Relaxed structures from a DFT study of the gas-phase reaction WCl5 + C6H5OH → W(OC6H5)Cl4 + HCl; second reactant: a molecular model of a phenolic hydroxyl, surface modeled: an oxidised carbon mask, or a resist

They can include metastable forms and fragments. Learned potentials proposed many of the starting structures.

A free molecule (6 C, 4 Cl, 5 H, 1 O and 1 W atoms, doublet), relaxed in ωB97X-D3(BJ):
17
pbc="F F F"
W 0.32 1.911 2.213
Cl 2.49 2.029 2.815
Cl 0.259 -0.207 3.144
Cl -1.293 2.554 3.652
Cl 0.459 4.09 1.455
O -0.163 1.251 0.61
C -0.167 0.176 -0.257
C 0.931 -0.68 -0.291
H 1.786 -0.504 0.367
C 0.902 -1.758 -1.176
H 1.753 -2.442 -1.217
C -0.205 -1.963 -2.002
H -0.22 -2.81 -2.693
C -1.293 -1.088 -1.948
H -2.16 -1.248 -2.595
C -1.282 -0.005 -1.07
H -2.119 0.695 -1.006

The reactants' complex (6 C, 5 Cl, 6 H, 1 O and 1 W atoms, doublet), relaxed in ωB97X-D3(BJ):
19
pbc="F F F"
W 1.678 -2.199 -0.938
Cl 1.412 -0.255 -2.106
Cl 3.434 -1.183 0.136
Cl 1.571 -3.746 0.774
Cl -0.436 -2.821 -1.645
Cl 2.799 -3.431 -2.38
O 0.445 -1.121 0.652
H -0.122 -1.801 1.045
C -0.241 0.103 0.541
C 0.497 1.267 0.721
H 1.565 1.2 0.94
C -0.158 2.492 0.601
H 0.406 3.419 0.735
C -1.525 2.537 0.316
H -2.033 3.501 0.226
C -2.242 1.353 0.141
H -3.311 1.385 -0.089
C -1.599 0.118 0.245
H -2.14 -0.818 0.084
